Relaxed surfaces of Ba4Sb2O (I4mm)

Miller indices refer to the conventional cell with roughly a = 5.3 Å, c = 18.4 Å. A slab's termination, or an adsorbate's site, needn't be the most stable one. Unless it was free, the lattice is the bulk crystal's, which may come from another functional.

A (001) slab (8 Ba, 2 O and 4 Sb atoms), relaxed in r2SCAN with the first 4 atoms held:
14
Lattice="5.2502 0 0 0 5.2502 0 0 0 31.5683" pbc="T T F"
Sb 2.625 2.625 13.798
Ba 0 0 14.347
Ba 2.625 2.625 17.221
Sb 0 0 18.029
Ba 0 0 8.118
Sb 2.625 2.625 8.648
O 0 0 10.74
Ba 2.625 0 11.092
Ba 0 2.625 11.092
Ba 2.625 0 20.691
Ba 0 2.625 20.691
O 2.625 2.625 21.08
Sb 0 0 23.126
Ba 2.625 2.625 23.671

A (110) slab (16 Ba, 4 O and 8 Sb atoms), relaxed in r2SCAN with the first 12 atoms held:
28
Lattice="7.4249 0 0 -3.7125 9.3214 0 0 0 30.6498" pbc="T T F"
O 3.712 0.398 13.469
Sb 0 2.549 13.469
Ba 3.712 3.098 13.469
Ba 0 5.973 13.469
Sb 3.712 6.781 13.469
Ba 1.856 0.034 15.325
Ba 5.569 0.034 15.325
O 0 0.398 17.181
Sb 3.712 2.549 17.181
Ba 0 3.098 17.181
Ba 3.712 5.973 17.181
Sb 0 6.781 17.181
Ba 2.019 0.102 8.15
O 0.272 0.488 9.724
Sb 3.625 2.628 9.786
Ba -0.042 3.125 9.926
Sb -0.177 6.756 9.865
Ba 3.63 5.968 10.042
Ba 5.541 0.07 11.249
Ba 1.848 0.018 11.768
Ba 5.56 0.018 18.881
Ba 1.828 0.07 19.4
Ba -0.082 5.968 20.608
Ba 3.671 3.125 20.723
Sb 3.535 6.756 20.784
O 3.984 0.488 20.925
Sb -0.088 2.628 20.864
Ba 5.731 0.102 22.5

A (101) slab (12 Ba, 3 O and 6 Sb atoms), relaxed in r2SCAN with the first 7 atoms held:
21
Lattice="5.2502 0 0 -2.6251 9.684 0 0 0 30.0439" pbc="T T F"
Ba 0 8.293 12.954
O 2.625 8.644 13.052
Ba 0 1.559 13.784
Sb 0 5.103 14.782
Ba 2.625 7.582 15.48
Sb 2.625 0.319 16.162
Ba 2.625 3.614 17.09
Ba 0 9.594 7.907
O 0 0.602 8.138
Ba 0 2.918 9.064
Sb 0 6.53 9.842
Ba 2.625 8.834 10.367
Sb 2.625 1.736 11.023
Ba 2.625 5.08 12.067
Ba 0 6.798 18.061
O 2.625 7.12 18.205
Ba 0 0.124 18.751
Sb 0 3.702 19.854
Ba 2.625 6.482 20.747
Sb 0 8.734 20.982
Ba 2.625 2.235 21.599

A (112) slab (32 Ba, 8 O and 16 Sb atoms), relaxed in r2SCAN with the first 26 atoms held:
56
Lattice="10.0335 0 0 0 14.8498 0 0 0 29.5959" pbc="T T F"
Sb 0.995 0 12.145
Sb 0.995 7.425 12.145
Ba 1.505 3.712 12.348
Ba 1.505 11.137 12.348
Ba 8.005 1.856 12.939
Ba 8.005 5.569 12.939
Ba 8.005 9.281 12.939
Ba 8.005 12.994 12.939
Ba 4.175 0 13.412
Ba 4.175 7.425 13.412
Sb 4.926 3.712 13.711
Sb 4.926 11.137 13.711
O 7.656 0 14.798
O 7.656 7.425 14.798
Sb 9.655 3.712 15.594
Sb 9.655 11.137 15.594
Ba 0.131 0 15.797
Ba 0.131 7.425 15.797
Ba 6.631 1.856 16.388
Ba 6.631 5.569 16.388
Ba 6.631 9.281 16.388
Ba 6.631 12.994 16.388
Ba 2.802 3.712 16.861
Ba 2.802 11.137 16.861
Sb 3.552 0 17.16
Sb 3.552 7.425 17.16
O 0.605 0 8.356
Ba 2.931 0 8.824
Sb 2.38 3.939 8.873
Sb 2.38 10.91 8.873
Ba 3.26 7.425 9.129
Ba 9.512 1.856 9.22
Ba 9.512 12.994 9.22
Ba 9.461 5.506 9.592
Ba 9.461 9.344 9.592
Sb 6.339 0 10.323
Ba 5.413 3.604 10.253
Sb 6.439 7.425 10.294
Ba 5.413 11.246 10.253
O 8.966 3.803 11.214
O 8.966 11.047 11.214
O 6.258 3.614 18.339
O 6.258 11.236 18.339
Sb 8.154 0 19.04
Sb 8.206 7.425 19.02
Ba 8.944 3.809 19.083
Ba 8.944 11.041 19.083
Ba 5.226 1.929 19.739
Ba 5.226 12.921 19.739
Ba 1.337 0 20.061
Ba 5.082 5.576 20.116
Ba 5.082 9.273 20.116
Sb 2.196 3.484 20.281
Sb 2.196 11.366 20.281
Ba 1.614 7.425 20.371
O 3.929 7.425 20.957
